Relaxed crystal structures

Ta2CuAl3 (P63/mmc), relaxed in r2SCAN:
{"group": "P6_3/mmc", "cell": {"a": 5.093, "c": 7.938}, "sites": [["Ta", "4f", "1/3", "2/3", 0.0677], ["Cu", "2a", 0, 0, 0], ["Al", "6h", 0.8308, 0.6616, 0.25]]}

TaWCuAl3 (P63mc), relaxed in r2SCAN:
{"group": "P6_3mc", "cell": {"a": 5.051, "c": 7.777}, "sites": [["Ta", "2b", "1/3", "2/3", 0.067], ["W", "2b", "1/3", "2/3", 0.4327], ["Cu", "2a", 0, 0, 0.0026], ["Al", "6c", 0.8298, 0.1702, 0.2517]]}

HfTaCuAl3 (R3m), relaxed in r2SCAN:
{"group": "R3m", "cell": {"a": 5.17, "c": 12.129}, "sites": [["Hf", "3a", 0, 0, 0.377], ["Ta", "3a", 0, 0, 0.6244], ["Cu", "3a", 0, 0, 0.0007], ["Al", "9b", 0.4992, 0.5008, 0.5005]]}

Ta2NiCuAl2 (C2/m), relaxed in r2SCAN:
{"group": "C2/m", "cell": {"a": 8.462, "b": 5.022, "c": 4.878, "beta": 125.43}, "sites": [["Ta", "4i", 0.623, 0, 0.3732], ["Cu", "2a", 0, 0, 0], ["Ni", "2c", 0, 0, 0.5], ["Al", "4e", 0.25, 0.25, 0]]}

ScHfCuAl3 (R3m), relaxed in r2SCAN:
{"group": "R3m", "cell": {"a": 5.294, "c": 12.392}, "sites": [["Hf", "3a", 0, 0, 0.375], ["Sc", "3a", 0, 0, 0.6225], ["Cu", "3a", 0, 0, -0.0013], ["Al", "9b", 0.5004, 0.4996, 0.4985]]}

Hf2CuBeAl2 (C2/m), relaxed in r2SCAN:
{"group": "C2/m", "cell": {"a": 8.687, "b": 5.178, "c": 5.021, "beta": 124.87}, "sites": [["Hf", "4i", 0.6249, 0, 0.3768], ["Cu", "2a", 0, 0, 0], ["Be", "2c", 0, 0, 0.5], ["Al", "4e", 0.25, 0.25, 0]]}

LuHfCuAl3 (R3m), relaxed in r2SCAN:
{"group": "R3m", "cell": {"a": 5.34, "c": 12.572}, "sites": [["Hf", "3a", 0, 0, 0.375], ["Lu", "3a", 0, 0, 0.6247], ["Cu", "3a", 0, 0, 0.0002], ["Al", "9b", 0.5007, 0.4993, 0.5]]}

ScHfCuAl3 (R-3m), relaxed in r2SCAN:
{"group": "R-3m", "cell": {"a": 5.285, "c": 24.873}, "sites": [["Hf", "6c", 0, 0, 0.1879], ["Sc", "6c", 0, 0, 0.3125], ["Cu", "3a", 0, 0, 0], ["Cu", "3b", 0, 0, 0.5], ["Al", "18h", 0.501, 0.499, 0.2481]]}

ScHfCuAl3 (P-3m1), relaxed in r2SCAN:
{"group": "P-3m1", "cell": {"a": 5.292, "c": 8.26}, "sites": [["Hf", "2d", "1/3", "2/3", 0.0679], ["Sc", "2d", "1/3", "2/3", 0.4325], ["Cu", "1a", 0, 0, 0], ["Cu", "1b", 0, 0, 0.5], ["Al", "6i", 0.8317, 0.1683, 0.2442]]}
